Relaxed structures from a DFT study of these cases:
- an O vacancy with 2 N in place of 2 O beside it near the interface of amorphous SiO2 on amorphous InGaZnO4
- an O vacancy near the interface of amorphous SiO2 on amorphous InGaZnO4

They can include metastable forms and reference structures, such as a clean host or a free molecule. Learned potentials proposed many of the starting structures, and made any amorphous part.

A periodic cell (Ga20In20N2O147Si35Zn20, charge +1, net moment 1 μB), relaxed in r2SCAN:
244
Lattice="11 0 0 0 11 0 0 0 26.3236" pbc="T T T"
Si 9.356 9.977 0.145
O 4.717 10.368 0.072
O 6.879 1.738 0.331
N 7.576 9.619 0.26
O 4.662 3.289 0.448
In 4.885 5.359 0.515
O 9.673 0.447 0.595
Zn 0.454 5.819 0.556
O 1.615 7.464 0.552
Ga 6.333 0.04 0.714
Zn 8.895 2.117 0.66
O 2.083 2.63 0.829
O 2.058 10.455 0.842
O 9.501 5.989 0.99
O 10.231 8.962 1.081
Ga 1.073 8.838 1.855
In 9.089 7.542 2.116
In 1.876 1.054 2.246
O 8.97 3.243 2.211
Zn 2.7 3.953 2.27
O 0.915 4.823 2.266
O 6.073 10.71 2.483
O 4.229 5.279 2.559
Zn 4.584 9.384 2.707
Ga 10.585 3.646 2.925
O 2.703 8.488 2.862
O 5.985 2.797 3.144
O 10.949 7.542 3.193
O 0.746 10.293 3.168
O 0.381 2.051 3.332
O 3.502 10.954 3.313
O 3.076 2.539 3.53
Zn 7.839 2.47 3.545
Zn 3.648 6.938 3.645
O 8.182 8.566 3.616
Ga 5.537 4.489 3.702
O 6.991 5.604 3.895
Zn 7.381 10.287 3.908
In 5.029 1.189 4.022
Zn 0.701 5.936 4.068
O 5.122 8.147 4.183
Ga 2.245 9.89 4.205
O 8.552 0.799 4.304
O 10.28 4.544 4.562
In 10.652 0.627 4.692
Zn 6.795 7.387 4.828
O 2.431 6.126 4.9
In 9.927 8.244 4.935
Ga 2.58 2.212 5.278
O 6.074 10.806 5.263
O 1.781 0.557 5.424
O 4.769 4.562 5.394
In 8.305 4.964 5.467
O 7.292 3.11 5.561
O 2.716 9.004 5.714
O 8.518 7.004 5.82
O 10.703 9.86 5.834
O 4.306 1.904 5.943
Zn 4.971 9.257 5.977
O 0.2 6.966 6.113
O 1.871 3.592 6.315
Ga 3.191 5.001 6.269
In 7.982 1.261 6.429
O 10.151 1.863 6.352
Zn 10.86 3.672 6.37
Ga 1.912 7.538 6.517
Ga 5.622 3.472 6.704
O 6.181 7.925 6.944
O 9.452 4.798 7.303
In 2.008 10.478 7.292
O 3.047 6.404 7.429
O 8.219 10.427 7.356
O 6.164 1.798 7.629
O 6.633 4.892 7.585
Ga 10.069 6.597 7.584
O 4.235 10.131 7.611
Ga 4.527 0.944 7.696
Zn 10.071 9.817 7.709
O 4.036 3.922 7.89
Ga 7.517 8.801 7.863
O 2.753 1.293 8.16
O 1.544 8.594 8.153
O 9.227 8.093 8.267
Zn 10.391 1.661 8.4
Ga 2.409 3.06 8.444
Zn 5.653 6.59 8.352
O 8.512 2.221 8.466
O 0.344 10.994 8.517
Ga 7.959 4.028 8.618
O 0.567 3.249 8.762
O 0.407 6.115 8.811
Ga 6.802 1.482 9.443
In 2.301 6.973 9.406
O 4.357 7.631 9.49
O 6.866 9.126 9.574
O 5.02 0.722 9.704
Ga 10.784 4.646 9.708
Zn 4.84 4.114 9.848
In 4.775 9.608 9.772
O 6.627 3.317 9.919
O 8.95 4.919 9.924
Zn 0.928 9.672 10.038
O 3.134 3.044 10.235
O 6.282 6.104 10.397
O 3.485 5.56 10.573
O 2.842 10.128 10.74
O 7.672 0.709 10.858
In 8.354 9.639 10.928
O 10.299 10.349 10.87
In 3.137 1.137 10.981
O 1.385 8.013 11.083
Ga 7.924 5.857 11.214
Ga 4.784 6.735 11.311
O 9.774 2.542 11.412
O 0.546 4.979 11.35
Zn 2.374 4.27 11.533
O 8.956 7.318 11.653
Ga 10.569 0.916 11.842
In 7.745 2.66 11.838
O 1.27 1.618 11.965
O 4.774 8.518 12.017
O 5.705 2.51 12.332
In 0.141 6.924 12.354
Zn 10.575 3.851 12.631
O 7.6 4.654 12.575
In 2.7 8.945 12.73
O 7.587 9.491 12.854
O 3.6 1.112 13.053
O 4.572 5.733 13.059
O 9.921 0.078 13.423
O 2.191 6.878 13.377
Si 5.107 1.54 13.524
O 2.463 4.175 13.459
Ga 5.759 9.204 13.519
O 5.93 0.14 13.649
O 10.222 5.521 13.637
Zn 8.514 7.898 13.553
O 10.408 8.411 13.693
O 1.369 10.185 13.745
Zn 7.907 0.21 13.793
In 5.95 4.228 13.887
Si 3.12 5.635 13.882
In 1.902 2.036 13.996
O 8.216 2.121 14.015
O 10.858 2.7 14.148
Si 10.837 9.907 14.145
O 6.62 7.731 14.359
O 4.071 9.22 14.489
O 5.099 2.537 14.769
Si 9.465 2.572 14.981
Si 9.754 5.48 15.185
O 8.645 6.672 15.394
O 9.092 4.052 15.538
O 6.364 5.289 15.533
O 3.43 5.661 15.468
Si 6.988 6.731 15.597
O 10.385 10.05 15.713
O 2.09 2.027 15.977
O 0.037 5.726 16.118
Si 4.038 9.691 16.061
O 9.721 1.574 16.222
O 5.375 10.581 16.254
O 7.897 10.787 16.407
O 2.736 10.528 16.493
Si 9.503 0.03 16.646
O 4.386 3.727 17.024
Si 3.591 5.107 16.986
O 6.631 7.424 17.007
Si 2.457 1.008 17.141
O 4.188 8.446 17.068
Si 6.512 0.182 17.206
O 6.304 1.776 17.382
O 2.093 4.941 17.601
Si 0.591 5.533 17.61
Si 5.238 7.489 17.836
Si 4.956 2.529 17.916
O 4.452 6.093 17.948
O 3.778 1.422 18.011
O 1.254 0.924 18.222
O 9.889 10.795 18.188
O 0.605 7.015 18.268
O 10.602 4.577 18.471
O 6.497 10.505 18.677
Si 10.898 0.736 19.052
O 10.071 2.11 19.291
O 5.715 8.049 19.287
O 5.356 3.137 19.377
O 2.637 8.11 19.6
Si 10.371 3.618 19.748
Si 1.178 7.408 19.709
Si 5.898 9.57 19.84
O 4.396 9.975 20.316
O 3.154 4.113 20.432
O 0.239 0.074 20.482
O 0.191 8.445 20.458
Si 4.735 3.914 20.629
O 1.327 6.073 20.603
O 0.696 3.534 20.663
O 9.181 4.205 20.708
Si 3.363 8.856 20.848
O 5.329 5.414 20.856
Si 1.787 4.615 21.092
O 6.805 9.657 21.167
Si 0.632 9.757 21.311
O 2.211 9.639 21.669
O 4.068 7.696 21.76
O 4.991 3.071 21.986
Si 5.029 6.435 22.07
Si 8.863 3.996 22.274
O 6.127 0.828 22.547
O 7.594 3.034 22.45
O 6.466 6.996 22.521
Si 6.821 10.377 22.628
O 1.912 4.714 22.703
O 10.882 9.773 22.727
Si 6.163 2.397 22.852
O 8.903 8.027 22.9
O 10.178 3.449 23.036
O 8.396 10.627 22.96
O 8.518 5.398 23.089
O 4.37 5.574 23.313
Si 7.855 6.88 23.29
Si 9.455 9.49 23.367
O 6.14 9.511 23.79
Si 2.905 5.129 23.884
O 5.88 2.685 24.421
Si 10.59 3.476 24.605
O 2.39 6.439 24.701
O 0.787 2.433 24.869
O 2.966 3.845 24.898
O 7.558 6.919 24.907
O 9.655 9.509 24.963
O 2.853 9.13 25.125
O 2.971 1.014 25.236
O 10.868 4.986 25.185
O 9.178 3.146 25.383
Si 2.274 2.481 25.539
In 6.012 8.414 25.459
In 8.626 5.204 25.654
Si 2.835 7.607 25.752
Si 3.138 10.535 25.937
Si 6.039 2.98 25.994
O 6.77 4.455 26.245
N 4.452 7.294 26.314

A periodic cell (Ga20In20N2O147Si35Zn20, charge +3, net moment 1 μB), relaxed in r2SCAN:
244
Lattice="11 0 0 0 11 0 0 0 26.3236" pbc="T T T"
N 4.482 7.327 0.033
O 4.698 10.358 0.14
Si 9.368 10.009 0.158
N 7.591 9.634 0.264
O 6.863 1.752 0.351
O 4.665 3.337 0.487
In 4.941 5.4 0.532
Zn 0.479 5.802 0.532
Zn 8.892 2.12 0.634
O 1.635 7.449 0.57
Ga 6.334 0.045 0.714
O 9.67 0.448 0.718
O 2.082 2.592 0.815
O 2.045 10.426 0.852
O 9.525 5.963 0.995
O 10.247 8.953 1.053
Ga 1.08 8.838 1.831
In 9.1 7.542 2.079
In 1.874 1.038 2.239
O 9.016 3.233 2.21
Zn 2.77 3.919 2.195
O 0.966 4.803 2.255
O 6.07 10.731 2.498
O 4.25 5.298 2.578
Zn 4.57 9.393 2.647
Ga 10.632 3.635 2.91
O 2.711 8.483 2.871
O 6.012 2.806 3.171
O 10.959 7.535 3.178
O 0.742 10.283 3.186
O 3.5 10.947 3.34
O 0.444 2.066 3.398
O 3.122 2.536 3.513
Zn 7.86 2.454 3.497
Zn 3.68 6.948 3.647
O 8.192 8.551 3.608
Ga 5.544 4.495 3.709
O 6.996 5.616 3.903
Zn 7.402 10.284 3.865
In 5.033 1.194 4.013
Zn 0.75 5.93 3.993
O 5.136 8.198 4.208
Ga 2.25 9.865 4.198
O 8.563 0.805 4.295
O 10.321 4.539 4.557
In 10.653 0.62 4.69
Zn 6.812 7.394 4.826
O 2.436 6.155 4.918
In 9.941 8.229 4.905
Ga 2.563 2.212 5.235
O 6.161 10.866 5.292
O 4.77 4.569 5.404
In 8.351 4.949 5.405
O 1.76 0.563 5.457
O 7.289 3.129 5.606
O 2.681 9.013 5.738
O 8.544 6.985 5.839
O 10.626 9.869 5.847
O 4.278 1.887 5.951
Zn 5.018 9.288 5.965
O 0.192 6.987 6.125
O 1.867 3.575 6.322
Ga 3.186 4.995 6.269
In 7.898 1.215 6.387
O 10.112 1.85 6.376
Zn 10.852 3.666 6.356
Ga 1.912 7.512 6.479
Ga 5.63 3.489 6.705
O 6.199 7.951 6.961
O 9.421 4.784 7.305
In 2.022 10.477 7.287
O 3.034 6.406 7.435
Ga 10.015 6.607 7.548
O 8.177 10.499 7.514
O 4.256 10.147 7.595
Ga 4.518 0.964 7.683
O 6.143 1.825 7.658
O 6.569 4.887 7.679
Zn 10.033 9.828 7.698
O 4.01 3.917 7.881
Ga 7.505 8.824 7.913
O 1.532 8.636 8.201
O 2.748 1.264 8.255
Zn 5.633 6.605 8.336
O 9.213 8.111 8.289
Zn 10.341 1.679 8.378
Ga 2.386 3.062 8.416
O 0.31 0.015 8.54
O 8.485 2.229 8.516
Ga 7.948 4.036 8.62
O 0.546 3.245 8.758
O 0.372 6.138 8.792
In 2.28 6.957 9.387
Ga 6.822 1.466 9.451
O 4.34 7.639 9.484
O 6.849 9.101 9.633
O 5.039 0.709 9.739
Ga 10.769 4.662 9.681
Zn 4.836 4.139 9.791
In 4.765 9.61 9.764
O 8.934 4.925 9.931
O 6.604 3.284 10.004
Zn 0.908 9.614 9.975
O 3.129 3.063 10.221
O 6.262 6.104 10.41
O 3.464 5.574 10.561
O 2.807 10.108 10.716
O 10.3 10.326 10.823
O 7.663 0.713 10.933
In 3.075 1.125 10.858
In 8.343 9.589 10.973
O 1.363 8.022 11.078
Ga 7.92 5.902 11.184
O 0.534 4.99 11.33
Ga 4.757 6.758 11.283
O 9.797 2.556 11.39
Zn 2.37 4.274 11.515
O 8.938 7.362 11.66
Ga 10.556 0.911 11.789
In 7.786 2.697 11.838
O 1.253 1.598 11.914
O 4.755 8.524 12.028
In 0.143 6.919 12.357
O 5.723 2.608 12.504
Zn 10.613 3.858 12.628
O 7.641 4.692 12.559
In 2.688 8.962 12.732
O 7.57 9.479 12.915
O 3.59 1.103 12.967
O 4.542 5.745 13.036
O 9.897 0.055 13.347
O 2.433 4.165 13.438
O 2.175 6.881 13.371
Si 5.057 1.469 13.502
Ga 5.738 9.153 13.549
O 10.233 5.519 13.634
Zn 8.526 7.889 13.598
O 5.912 0.13 13.669
O 10.424 8.419 13.68
O 1.359 10.239 13.734
Zn 7.903 0.205 13.817
In 5.996 4.399 13.832
In 1.846 1.96 13.939
Si 3.09 5.622 13.873
O 8.202 2.116 13.998
O 10.838 2.677 14.129
Si 10.828 9.922 14.124
O 6.605 7.673 14.366
O 4.054 9.212 14.502
O 5.082 2.615 14.675
Si 9.445 2.574 14.975
Si 9.777 5.477 15.189
O 3.454 5.63 15.445
O 8.664 6.677 15.389
O 9.081 4.059 15.51
O 6.401 5.261 15.57
Si 7.011 6.719 15.635
O 10.353 10.08 15.675
O 2.28 1.969 15.874
O 0.059 5.698 16.117
Si 4.027 9.652 16.092
O 9.695 1.581 16.21
O 5.351 10.571 16.253
O 7.876 10.786 16.387
O 2.72 10.472 16.542
Si 9.48 0.036 16.645
O 4.411 3.675 16.96
Si 3.607 5.068 16.968
O 6.654 7.407 17.035
Si 2.472 0.986 17.122
O 4.209 8.396 17.069
Si 6.495 0.156 17.217
O 6.275 1.753 17.371
O 2.112 4.894 17.573
Si 0.615 5.507 17.618
Si 4.944 2.514 17.941
O 4.486 6.037 17.93
Si 5.252 7.45 17.864
O 3.758 1.412 18.032
O 1.189 1.007 18.097
O 9.878 10.8 18.177
O 0.643 6.993 18.256
O 10.62 4.556 18.471
O 6.49 10.469 18.674
Si 10.898 0.756 19.022
O 10.056 2.109 19.3
O 5.72 8.02 19.306
O 5.333 3.162 19.373
O 2.651 8.06 19.622
Si 1.173 7.397 19.716
Si 10.374 3.614 19.764
Si 5.892 9.547 19.857
O 4.385 9.949 20.307
O 0.332 0.083 20.414
O 3.152 4.172 20.424
O 0.189 8.463 20.425
Si 4.725 3.938 20.642
O 1.264 6.068 20.623
O 0.705 3.52 20.671
O 9.181 4.212 20.71
O 5.358 5.42 20.878
Si 3.365 8.828 20.866
Si 1.774 4.624 21.106
O 6.79 9.658 21.185
Si 0.646 9.767 21.283
O 2.211 9.611 21.679
O 4.082 7.687 21.79
O 4.96 3.078 21.989
Si 5.05 6.432 22.1
Si 8.856 4.014 22.278
O 6.117 0.855 22.535
O 7.56 3.089 22.47
O 6.479 7.012 22.56
Si 6.811 10.407 22.634
O 1.923 4.722 22.714
O 10.867 9.831 22.681
Si 6.14 2.42 22.862
O 8.914 8.071 22.939
O 8.384 10.668 22.95
O 10.169 3.441 23.026
O 8.553 5.427 23.099
O 4.393 5.558 23.337
Si 7.882 6.904 23.308
Si 9.46 9.55 23.361
O 6.135 9.564 23.82
Si 2.93 5.093 23.897
O 5.849 2.686 24.438
Si 10.589 3.453 24.59
O 2.433 6.382 24.763
O 0.771 2.394 24.86
O 2.976 3.782 24.875
O 7.587 6.931 24.93
O 9.683 9.633 24.957
O 2.863 9.105 25.134
O 2.965 0.974 25.234
O 10.881 4.957 25.183
O 9.172 3.134 25.368
Si 2.262 2.439 25.516
In 6.036 8.415 25.45
In 8.647 5.199 25.641
Si 2.86 7.588 25.774
Si 3.135 10.508 25.946
Si 6.027 2.995 26.005
O 6.788 4.458 26.246

A periodic cell (Ga20In20N2O147Si35Zn20, charge +2), relaxed in r2SCAN:
244
Lattice="11 0 0 0 11 0 0 0 26.3236" pbc="T T T"
O 4.513 2.998 0.158
In 4.719 5.239 0.315
O 6.871 1.628 0.366
N 7.606 9.409 0.433
O 1.601 7.624 0.515
O 4.667 10.343 0.475
Zn 8.932 2.023 0.609
Zn 0.314 6.068 0.632
O 2.001 10.628 0.95
Ga 6.46 10.895 0.869
O 9.321 6.219 1.002
O 2.227 2.881 1.094
O 10.226 9.269 1.098
Ga 0.988 9.011 1.827
In 8.798 7.935 1.91
O 8.93 3.14 2.166
O 0.726 4.941 2.249
In 1.91 1.24 2.347
O 4.271 5.345 2.415
Zn 2.555 4.244 2.6
Zn 4.506 9.58 2.581
O 6.083 10.909 2.655
O 2.628 8.615 2.84
Ga 10.486 3.707 2.907
O 5.938 2.91 3.132
O 10.808 7.694 3.078
O 0.697 10.42 3.25
O 3.465 0.079 3.417
O 0.358 2.171 3.412
Zn 7.767 2.486 3.525
Zn 3.618 7.062 3.522
O 3.067 2.694 3.68
Ga 5.489 4.602 3.674
O 8.078 8.623 3.734
O 6.925 5.712 3.973
Zn 0.529 6.091 3.958
Zn 7.32 10.342 4.031
In 5.016 1.313 4.078
O 5.041 8.295 4.133
Ga 2.211 9.95 4.204
O 8.524 0.861 4.358
O 2.399 5.864 4.443
O 10.165 4.6 4.553
In 10.63 0.689 4.724
Zn 6.72 7.473 4.84
In 9.881 8.319 4.854
Ga 2.553 2.281 5.378
O 4.726 4.649 5.396
O 6.061 10.942 5.393
O 1.729 0.652 5.524
In 8.223 5.006 5.495
O 7.215 3.15 5.575
O 2.647 9.082 5.73
O 8.596 7.027 5.926
Zn 4.913 9.342 5.938
O 10.582 9.913 5.879
O 4.28 1.984 6.042
Ga 3.057 5.133 6.024
O 0.221 7.023 6.01
Zn 10.829 3.75 6.287
In 7.921 1.311 6.444
O 10.131 1.932 6.387
O 1.856 3.681 6.403
Ga 1.776 7.737 6.617
Ga 5.543 3.548 6.729
O 6.171 7.991 6.869
O 2.944 6.478 7.245
O 9.443 4.81 7.322
In 2.004 10.606 7.345
Ga 9.953 6.679 7.448
O 8.112 10.55 7.544
O 6.637 4.947 7.587
O 4.196 10.184 7.607
Ga 4.549 0.989 7.75
O 6.159 1.879 7.684
Zn 9.988 9.939 7.74
Ga 7.484 8.837 7.869
O 4.093 4.032 7.994
Zn 5.571 6.574 8.22
O 1.53 8.711 8.225
O 2.779 1.376 8.297
O 9.208 8.18 8.289
Zn 10.424 1.783 8.394
O 8.533 2.253 8.486
Ga 2.457 3.193 8.466
O 0.316 0.079 8.557
Ga 7.952 4.048 8.617
O 0.344 6.234 8.716
O 0.612 3.325 8.844
Ga 6.857 1.452 9.433
In 2.252 6.984 9.363
O 4.332 7.591 9.384
Ga 10.74 4.767 9.62
O 6.818 9.02 9.602
O 5.069 0.679 9.723
In 4.75 9.572 9.749
Zn 4.913 4.134 9.881
O 8.911 4.966 9.923
O 6.685 3.281 9.964
Zn 0.887 9.672 10.021
O 3.197 3.105 10.293
O 6.157 5.959 10.439
O 3.314 5.649 10.598
O 2.812 10.118 10.687
O 7.698 0.665 10.88
In 3.09 1.144 10.868
In 8.333 9.533 10.925
O 10.261 10.309 10.851
O 1.329 8.033 11.073
Ga 7.846 5.835 11.213
O 0.454 5.018 11.315
Ga 4.696 6.708 11.296
O 9.756 2.528 11.401
Zn 2.28 4.278 11.503
O 8.864 7.312 11.661
Ga 10.53 0.889 11.809
O 1.232 1.592 11.904
In 7.744 2.645 11.853
O 4.732 8.492 11.96
O 5.695 2.49 12.334
In 0.12 6.919 12.363
Zn 10.539 3.865 12.605
O 7.601 4.638 12.599
In 2.66 8.949 12.685
O 7.552 9.465 12.875
O 3.557 1.064 12.965
O 4.501 5.682 13.03
O 9.862 0.055 13.385
O 2.362 4.156 13.43
O 2.148 6.872 13.36
Si 5.045 1.481 13.468
Ga 5.713 9.154 13.485
O 5.884 0.102 13.625
Zn 8.475 7.863 13.577
O 10.258 5.508 13.681
O 10.361 8.404 13.671
O 1.32 10.194 13.685
Zn 7.86 0.173 13.838
In 5.898 4.214 13.838
In 1.858 1.99 13.938
Si 3.047 5.603 13.857
O 8.16 2.087 14.014
O 10.799 2.671 14.09
Si 10.798 9.902 14.113
O 6.565 7.647 14.293
O 4.032 9.179 14.429
O 5.001 2.515 14.69
Si 9.423 2.552 14.959
Si 9.736 5.453 15.217
O 3.374 5.611 15.434
O 8.602 6.644 15.362
O 9.046 4.027 15.511
O 6.337 5.223 15.5
Si 6.941 6.675 15.561
O 10.381 10.05 15.682
O 2.014 1.95 15.926
Si 3.999 9.621 16.015
O 9.701 1.565 16.2
O 10.95 5.675 16.235
O 5.359 10.472 16.218
O 7.875 10.771 16.28
O 2.708 10.476 16.422
Si 9.475 0.017 16.604
O 4.396 3.663 16.922
Si 3.552 5.018 16.937
O 6.556 7.374 16.95
O 4.108 8.355 16.989
Si 6.499 0.11 17.143
Si 2.403 0.935 17.098
O 6.252 1.699 17.305
O 2.071 4.747 17.547
Si 0.592 5.391 17.686
Si 5.162 7.426 17.789
O 3.723 1.385 17.945
Si 4.92 2.472 17.856
O 4.385 6.023 17.898
O 9.797 10.761 18.148
O 1.211 0.79 18.181
O 0.726 6.843 18.38
O 10.632 4.436 18.579
O 6.572 10.429 18.604
Si 10.881 0.574 19.056
O 5.665 8.013 19.21
O 5.323 3.111 19.288
O 10.159 1.972 19.427
O 2.735 8.119 19.579
Si 1.41 7.208 19.782
Si 5.936 9.518 19.775
Si 10.459 3.483 19.875
O 4.459 10.024 20.24
O 0.195 10.74 20.389
O 1.853 5.85 20.536
Si 4.871 3.821 20.651
O 5.081 5.433 20.696
O 0.379 8.093 20.659
O 0.8 3.453 20.76
Si 3.441 8.91 20.816
O 3.299 3.587 20.885
O 9.297 4.029 20.886
O 6.849 9.506 21.095
Si 1.973 4.41 21.25
Si 0.683 9.54 21.34
O 4.205 7.797 21.725
O 2.272 9.646 21.651
O 5.703 3.193 21.87
Si 5.045 6.444 21.955
O 6.58 6.775 22.297
O 6.244 0.679 22.442
Si 9.098 3.777 22.473
Si 6.837 10.178 22.584
O 8.083 2.561 22.733
O 10.906 9.584 22.738
Si 6.512 2.206 22.829
O 8.986 7.712 22.805
O 1.95 4.714 22.852
O 8.401 10.302 23.003
O 10.486 3.493 23.231
O 8.469 5.116 23.216
Si 7.866 6.639 23.22
O 4.389 5.675 23.255
Si 9.491 9.168 23.342
O 6.029 9.356 23.699
Si 2.925 5.408 23.912
O 6.005 2.478 24.345
O 2.369 6.824 24.473
Si 10.914 3.671 24.792
O 7.463 6.77 24.813
O 9.652 9.042 24.938
O 1.231 2.798 25.088
O 3.124 4.412 25.223
O 10.973 5.249 25.233
O 2.889 9.355 25.216
O 3.136 1.167 25.463
In 6.14 8.37 25.456
O 9.51 3.305 25.617
Si 2.804 7.797 25.705
In 8.559 5.174 25.751
Si 2.734 2.762 25.859
Si 6.023 2.781 25.912
Si 3.171 10.685 26.123
O 9.472 0.458 26.161
O 6.638 4.298 26.223
N 4.425 7.281 26.167
Si 9.259 9.905 26.243

A periodic cell (Ga20In20N2O147Si35Zn20, charge +2), relaxed in r2SCAN:
244
Lattice="11 0 0 0 11 0 0 0 26.3236" pbc="T T T"
O 9.628 0.456 0.083
O 4.766 10.344 0.273
O 6.939 1.652 0.408
In 4.853 5.267 0.436
N 7.676 9.432 0.44
O 4.694 3.182 0.46
Zn 8.956 2.072 0.615
Zn 0.38 5.969 0.603
O 1.655 7.52 0.555
Ga 6.496 10.91 0.834
O 2.115 2.717 0.908
O 2.102 10.526 0.904
O 9.426 6.174 1.012
O 10.312 9.156 1.073
Ga 1.057 8.904 1.844
In 8.875 7.877 1.911
O 9.02 3.197 2.168
In 1.919 1.123 2.288
Zn 2.675 4.046 2.328
O 0.883 4.89 2.277
O 4.231 5.332 2.533
Zn 4.556 9.493 2.65
O 6.071 10.827 2.611
Ga 10.592 3.683 2.927
O 2.705 8.556 2.864
O 10.9 7.628 3.103
O 5.998 2.877 3.168
O 0.748 10.366 3.205
O 3.5 0.022 3.402
O 0.419 2.116 3.393
Zn 7.837 2.488 3.484
O 3.102 2.618 3.572
Zn 3.663 7.006 3.62
Ga 5.514 4.559 3.703
O 8.136 8.597 3.7
In 5.049 1.263 4.046
O 6.953 5.675 3.956
Zn 0.671 6.038 3.981
Zn 7.372 10.319 3.973
O 5.113 8.25 4.197
Ga 2.239 9.92 4.213
O 8.553 0.854 4.303
O 10.261 4.583 4.561
In 10.649 0.66 4.702
O 2.41 6.182 4.858
Zn 6.79 7.439 4.866
In 9.922 8.255 4.854
Ga 2.564 2.249 5.288
O 4.739 4.602 5.401
In 8.299 4.983 5.447
O 6.133 10.922 5.366
O 1.748 0.611 5.488
O 7.261 3.15 5.599
O 2.683 9.056 5.738
O 10.597 9.89 5.83
O 8.567 7.012 5.894
O 4.283 1.937 5.983
Zn 4.977 9.324 5.961
O 0.19 7.017 6.086
Ga 3.149 5.051 6.226
O 1.857 3.625 6.342
Zn 10.843 3.713 6.337
In 7.913 1.268 6.411
O 10.115 1.898 6.372
Ga 1.887 7.575 6.491
Ga 5.597 3.519 6.712
O 6.193 7.975 6.924
O 9.428 4.806 7.318
In 2.02 10.522 7.311
O 3.018 6.443 7.404
Ga 9.989 6.654 7.51
O 8.166 10.528 7.517
O 6.595 4.928 7.633
O 4.242 10.164 7.606
Ga 4.535 0.978 7.71
O 6.149 1.858 7.668
Zn 10.034 9.868 7.692
O 4.025 3.973 7.907
Ga 7.505 8.843 7.888
O 1.533 8.651 8.179
O 2.768 1.31 8.261
Zn 5.616 6.608 8.306
O 9.213 8.152 8.305
Zn 10.378 1.711 8.376
Ga 2.411 3.105 8.442
O 0.323 0.039 8.528
O 8.51 2.246 8.496
Ga 7.948 4.051 8.613
O 0.57 3.278 8.786
O 0.354 6.181 8.766
Ga 6.834 1.472 9.444
In 2.269 6.982 9.374
O 4.345 7.629 9.461
O 6.84 9.072 9.612
O 5.058 0.702 9.729
Ga 10.755 4.706 9.653
Zn 4.863 4.151 9.826
In 4.766 9.602 9.765
O 8.923 4.931 9.941
O 6.64 3.302 9.957
Zn 0.909 9.644 9.982
O 3.162 3.078 10.245
O 6.221 6.05 10.416
O 3.413 5.603 10.569
O 2.818 10.119 10.706
O 10.297 10.321 10.838
O 7.698 0.695 10.895
In 3.11 1.138 10.89
In 8.365 9.557 10.921
O 1.355 8.026 11.076
Ga 7.882 5.867 11.207
O 0.506 4.996 11.322
Ga 4.737 6.737 11.298
O 9.781 2.537 11.398
Zn 2.34 4.281 11.505
O 8.907 7.336 11.656
Ga 10.563 0.9 11.799
In 7.764 2.696 11.829
O 1.258 1.606 11.919
O 4.749 8.513 12.007
O 5.727 2.513 12.363
In 0.137 6.916 12.354
Zn 10.59 3.851 12.614
O 7.599 4.673 12.59
In 2.679 8.957 12.707
O 7.567 9.477 12.864
O 3.591 1.083 12.981
O 4.532 5.713 13.042
O 9.886 0.058 13.366
O 2.408 4.167 13.432
O 2.168 6.877 13.371
Si 5.076 1.506 13.495
Ga 5.728 9.178 13.52
O 10.233 5.509 13.64
Zn 8.496 7.883 13.578
O 5.914 0.123 13.651
Zn 7.89 0.21 13.742
O 10.387 8.408 13.668
O 1.339 10.204 13.708
In 1.889 2.006 13.945
In 5.923 4.245 13.855
Si 3.081 5.618 13.873
O 8.193 2.106 13.998
O 10.835 2.673 14.113
Si 10.812 9.906 14.117
O 6.602 7.693 14.335
O 4.047 9.208 14.472
O 5.028 2.545 14.715
Si 9.447 2.555 14.964
Si 9.751 5.46 15.188
O 8.631 6.656 15.373
O 9.07 4.035 15.509
O 6.356 5.258 15.518
O 3.414 5.615 15.451
Si 6.972 6.705 15.593
O 10.363 10.05 15.675
O 2.129 2.005 15.921
O 0.015 5.686 16.143
Si 4.019 9.662 16.055
O 9.704 1.559 16.198
O 5.363 10.538 16.244
O 7.88 10.764 16.373
O 2.719 10.506 16.468
Si 9.48 0.014 16.625
O 4.42 3.698 17.005
Si 3.58 5.057 16.973
O 6.598 7.396 16.991
O 4.157 8.406 17.041
Si 2.45 0.989 17.112
Si 6.503 0.143 17.197
O 6.288 1.739 17.349
O 2.086 4.836 17.572
Si 0.596 5.465 17.63
Si 5.205 7.462 17.833
Si 4.957 2.498 17.92
O 4.419 6.063 17.929
O 3.762 1.405 17.987
O 1.219 0.927 18.151
O 9.87 10.767 18.158
O 0.669 6.944 18.279
O 10.6 4.526 18.497
O 6.508 10.472 18.666
Si 10.894 0.691 19.026
O 10.079 2.059 19.305
O 5.695 8.033 19.267
O 5.365 3.086 19.377
O 2.675 8.111 19.585
Si 1.258 7.333 19.717
Si 10.374 3.565 19.778
Si 5.904 9.547 19.841
O 4.408 9.98 20.31
O 0.271 10.976 20.41
O 0.239 8.327 20.481
O 3.168 3.865 20.554
O 1.504 5.987 20.571
O 0.694 3.497 20.694
Si 4.768 3.84 20.663
O 9.185 4.121 20.748
O 5.217 5.397 20.791
Si 3.38 8.858 20.848
Si 1.831 4.52 21.14
O 6.813 9.611 21.165
Si 0.638 9.681 21.288
O 2.213 9.615 21.67
O 4.093 7.705 21.752
O 5.196 3.075 22.014
Si 5.023 6.417 22.029
Si 8.928 3.888 22.328
O 6.501 6.906 22.41
O 7.769 2.801 22.536
O 6.125 0.734 22.597
O 10.834 9.731 22.666
Si 6.778 10.262 22.665
O 1.926 4.685 22.754
O 8.929 7.87 22.793
Si 6.28 2.296 22.904
O 10.294 3.476 23.082
O 8.469 5.263 23.107
O 8.34 10.446 23.085
Si 7.852 6.764 23.232
O 4.383 5.58 23.294
Si 9.455 9.313 23.338
O 6.01 9.376 23.756
Si 2.921 5.194 23.899
O 5.977 2.602 24.467
O 2.408 6.551 24.638
Si 10.682 3.551 24.657
O 7.54 6.847 24.845
O 0.908 2.536 24.927
O 9.716 9.175 24.918
O 3.042 3.987 25.014
O 10.904 5.071 25.236
O 2.923 9.208 25.19
O 3.086 1.089 25.35
O 9.263 3.21 25.423
In 6.146 8.394 25.509
Si 2.381 2.567 25.626
In 8.627 5.217 25.72
Si 2.865 7.661 25.744
Si 6.1 2.884 26.046
Si 3.222 10.591 26.031
N 4.489 7.242 26.25
O 6.79 4.384 26.301
Si 9.342 9.915 26.299
